Relaxed surfaces of IrCu3 (Pnma)

Miller indices refer to the conventional cell with roughly a = 4.5 Å, b = 8.5 Å, c = 5.2 Å. A slab's termination, or an adsorbate's site, needn't be the most stable one. Unless it was free, the lattice is the bulk crystal's, which may come from another functional.

A (010) slab (12 Cu and 4 Ir atoms), relaxed in RPBE with the first 8 atoms held:
16
Lattice="4.6024 0 0 0 5.2604 0 0 0 20.8498" pbc="T T F"
Cu 0.351 3.382 5.856
Cu 2.652 4.509 5.856
Ir 0.353 0.791 5.971
Ir 2.654 1.839 5.971
Cu 3.426 3.26 8.044
Cu 1.125 4.631 8.044
Cu 3.478 0.63 8.108
Cu 1.177 2 8.108
Cu 1.931 0.716 10.233
Cu 4.232 1.915 10.233
Ir 1.93 3.359 10.251
Ir 4.231 4.532 10.251
Cu 3.443 0.649 12.36
Cu 1.142 1.982 12.36
Cu 3.411 3.249 12.416
Cu 1.11 4.642 12.416

A (010) slab with H2O added as an adsorbate (24 Cu, 2 H, 8 Ir and 1 O atoms), relaxed in RPBE with the first 16 atoms held:
35
Lattice="4.6024 5.2604 0 -4.6024 5.2604 0 0 0 20.8498" pbc="T T F"
Cu 0.351 3.382 5.856
Cu -1.95 4.509 5.856
Cu 2.652 4.509 5.856
Cu 0.351 8.642 5.856
Ir 0.353 0.791 5.971
Ir 0.353 6.051 5.971
Ir -1.948 7.1 5.971
Ir 2.654 7.1 5.971
Cu -1.177 3.26 8.044
Cu -3.478 4.631 8.044
Cu 1.125 4.631 8.044
Cu -1.177 8.52 8.044
Cu 1.177 2 8.108
Cu -1.125 5.89 8.108
Cu 3.478 5.89 8.108
Cu 1.177 7.261 8.108
Cu -0.376 1.919 10.243
Ir 1.926 3.357 10.243
Cu -2.677 5.967 10.223
Cu 1.925 5.973 10.221
Cu -0.375 7.175 10.221
Ir -0.37 9.786 10.234
Ir -2.667 3.35 10.294
Ir -0.378 4.525 10.261
Cu 1.149 1.984 12.339
Cu -1.175 5.94 12.349
Cu 3.421 5.908 12.337
Cu -3.53 4.675 12.416
Cu 1.119 4.666 12.394
Cu 1.104 7.237 12.356
Cu -1.204 8.528 12.418
Cu -1.228 3.293 12.509
O -0.975 3.23 14.863
H -0.465 2.403 14.954
H -0.312 3.933 14.992

A (010) slab with H2O added as an adsorbate (24 Cu, 2 H, 8 Ir and 1 O atoms), relaxed in RPBE with the first 16 atoms held:
35
Lattice="4.6024 5.2604 0 -4.6024 5.2604 0 0 0 20.8498" pbc="T T F"
Cu -1.179 3.248 5.937
Cu -3.48 4.643 5.937
Cu 1.122 4.643 5.937
Cu -1.179 8.508 5.937
Cu 1.156 1.987 5.99
Cu -1.145 5.904 5.99
Cu 3.457 5.904 5.99
Cu 1.156 7.247 5.99
Cu -0.357 1.909 8.108
Ir -2.656 3.37 8.108
Ir 1.946 3.37 8.108
Ir -0.355 4.52 8.108
Cu -2.658 5.982 8.108
Cu 1.944 5.982 8.108
Cu -0.357 7.169 8.108
Ir -0.355 9.781 8.108
Cu 1.178 2.017 10.231
Cu -1.12 5.875 10.229
Cu 3.479 5.875 10.228
Cu 1.179 7.275 10.228
Cu -1.16 3.272 10.334
Cu -3.466 4.62 10.326
Cu 1.131 4.612 10.338
Cu -1.165 8.531 10.326
Ir 0.346 0.8 12.367
Ir 0.346 6.066 12.369
Ir -1.955 7.095 12.368
Ir 2.647 7.093 12.37
Cu -1.955 4.509 12.501
Cu 2.653 4.508 12.501
Cu 0.35 8.649 12.508
Cu 0.346 3.389 12.557
H -0.411 2.548 15.567
H 1.115 2.562 15.609
O 0.346 3.156 15.607

A (010) slab with NH3 added as an adsorbate (24 Cu, 3 H, 8 Ir and 1 N atoms), relaxed in RPBE with the first 16 atoms held:
36
Lattice="4.6024 5.2604 0 -4.6024 5.2604 0 0 0 20.8498" pbc="T T F"
Cu 0.351 3.382 5.856
Cu -1.95 4.509 5.856
Cu 2.652 4.509 5.856
Cu 0.351 8.642 5.856
Ir 0.353 0.791 5.971
Ir 0.353 6.051 5.971
Ir -1.948 7.1 5.971
Ir 2.654 7.1 5.971
Cu -1.177 3.26 8.044
Cu -3.478 4.631 8.044
Cu 1.125 4.631 8.044
Cu -1.177 8.52 8.044
Cu 1.177 2 8.108
Cu -1.125 5.89 8.108
Cu 3.478 5.89 8.108
Cu 1.177 7.261 8.108
Cu -0.377 1.916 10.216
Ir 1.935 3.369 10.228
Ir -0.376 4.53 10.244
Cu 1.925 5.977 10.211
Cu -0.375 7.186 10.218
Ir -2.678 3.371 10.269
Cu -2.677 5.971 10.252
Ir -0.36 9.801 10.304
Cu 1.106 1.99 12.328
Cu -1.139 5.908 12.333
Cu 3.383 5.915 12.343
Cu 1.12 7.194 12.345
Cu -1.178 3.215 12.393
Cu 1.099 4.617 12.425
Cu -1.241 8.461 12.411
Cu -3.553 4.577 12.56
N -3.398 4.665 14.672
H -2.648 5.297 14.962
H -3.202 3.739 15.058
H -4.273 5.005 15.078

A (010) slab with NH3 added as an adsorbate (24 Cu, 3 H, 8 Ir and 1 N atoms), relaxed in RPBE with the first 16 atoms held:
36
Lattice="4.6024 5.2604 0 -4.6024 5.2604 0 0 0 20.8498" pbc="T T F"
Cu -1.179 3.248 5.937
Cu -3.48 4.643 5.937
Cu 1.122 4.643 5.937
Cu -1.179 8.508 5.937
Cu 1.156 1.987 5.99
Cu -1.145 5.904 5.99
Cu 3.457 5.904 5.99
Cu 1.156 7.247 5.99
Cu -0.357 1.909 8.108
Ir -2.656 3.37 8.108
Ir 1.946 3.37 8.108
Ir -0.355 4.52 8.108
Cu -2.658 5.982 8.108
Cu 1.944 5.982 8.108
Cu -0.357 7.169 8.108
Ir -0.355 9.781 8.108
Cu -1.116 5.872 10.222
Cu 1.187 7.27 10.217
Cu 1.146 1.977 10.267
Cu -1.168 3.262 10.31
Cu -3.46 4.638 10.343
Cu 1.141 4.607 10.307
Cu 3.531 5.868 10.264
Cu -1.166 8.519 10.306
Ir 0.369 6.023 12.359
Ir -1.923 7.09 12.352
Ir 2.651 7.096 12.356
Cu 0.364 3.364 12.472
Cu -1.918 4.494 12.469
Cu 2.648 4.489 12.455
Cu 0.362 8.595 12.457
Ir 0.358 0.758 12.55
N 0.372 0.58 14.735
H 4.375 5.073 15.042
H 0.027 1.453 15.139
H -3.278 5.672 15.062
